Relaxed structures: Li2SrSe2

In Li2SrSe2, every Se atom was replaced by S or Te. Each began in the structure of Li2SrSe2, and the atoms and the lattice relaxed within its symmetry.

Li2SrSe2 (P-3m1), relaxed in mBEEF (VASP):
{"group": "P-3m1", "cell": {"a": 4.325, "c": 7.135}, "sites": [["Li", "2d", "1/3", "2/3", 0.3816], ["Se", "2d", "1/3", "2/3", 0.7369], ["Sr", "1a", 0, 0, 0]]}

Li2SrSe2 (P-3m1), relaxed in WC (SIESTA):
{"group": "P-3m1", "cell": {"a": 4.314, "c": 7.11}, "sites": [["Li", "2d", "1/3", "2/3", 0.3783], ["Se", "2d", "1/3", "2/3", 0.7433], ["Sr", "1a", 0, 0, 0]]}

Li2SrS2 (P-3m1), relaxed in PBEsol (GPAW):
{"group": "P-3m1", "cell": {"a": 4.121, "c": 6.806}, "sites": [["Li", "2d", "1/3", "2/3", 0.3804], ["S", "2d", "1/3", "2/3", 0.7407], ["Sr", "1a", 0, 0, 0]]}

Li2SrS2 (P-3m1), relaxed in mBEEF (VASP):
{"group": "P-3m1", "cell": {"a": 4.141, "c": 6.829}, "sites": [["Li", "2d", "1/3", "2/3", 0.3841], ["S", "2d", "1/3", "2/3", 0.7354], ["Sr", "1a", 0, 0, 0]]}

Li2SrS2 (P-3m1), relaxed in WC (SIESTA):
{"group": "P-3m1", "cell": {"a": 4.137, "c": 6.825}, "sites": [["Li", "2d", "1/3", "2/3", 0.3805], ["S", "2d", "1/3", "2/3", 0.7419], ["Sr", "1a", 0, 0, 0]]}

Li2SrTe2 (P-3m1), relaxed in PBEsol (GPAW):
{"group": "P-3m1", "cell": {"a": 4.611, "c": 7.599}, "sites": [["Li", "2d", "1/3", "2/3", 0.376], ["Sr", "1a", 0, 0, 0], ["Te", "2d", "1/3", "2/3", 0.744]]}

Li2SrTe2 (P-3m1), relaxed in mBEEF (VASP):
{"group": "P-3m1", "cell": {"a": 4.655, "c": 7.655}, "sites": [["Li", "2d", "1/3", "2/3", 0.3659], ["Sr", "1a", 0, 0, 0], ["Te", "2d", "1/3", "2/3", 0.7385]]}

Li2SrTe2 (P-3m1), relaxed in WC (SIESTA):
{"group": "P-3m1", "cell": {"a": 4.633, "c": 7.615}, "sites": [["Li", "2d", "1/3", "2/3", 0.3766], ["Sr", "1a", 0, 0, 0], ["Te", "2d", "1/3", "2/3", 0.7462]]}

Li2SrS2 (P-3m1), held on the lattice of Li2SrSe2, relaxed in r2SCAN (VASP):
{"group": "P-3m1", "cell": {"a": 4.328, "c": 7.137}, "sites": [["Li", "2d", "1/3", "2/3", 0.3813], ["S", "2d", "1/3", "2/3", 0.7421], ["Sr", "1a", 0, 0, 0]]}

Li2SrS2 (P-3m1), held on the lattice of Li2SrSe2, relaxed in PBEsol (GPAW):
{"group": "P-3m1", "cell": {"a": 4.297, "c": 7.095}, "sites": [["Li", "2d", "1/3", "2/3", 0.3805], ["S", "2d", "1/3", "2/3", 0.7445], ["Sr", "1a", 0, 0, 0]]}

Li2SrS2 (P-3m1), held on the lattice of Li2SrSe2, relaxed in mBEEF (VASP):
{"group": "P-3m1", "cell": {"a": 4.326, "c": 7.134}, "sites": [["Li", "2d", "1/3", "2/3", 0.3889], ["S", "2d", "1/3", "2/3", 0.7383], ["Sr", "1a", 0, 0, 0]]}

Li2SrS2 (P-3m1), held on the lattice of Li2SrSe2, relaxed in WC (SIESTA):
{"group": "P-3m1", "cell": {"a": 4.313, "c": 7.112}, "sites": [["Li", "2d", "1/3", "2/3", 0.3798], ["S", "2d", "1/3", "2/3", 0.7463], ["Sr", "1a", 0, 0, 0]]}
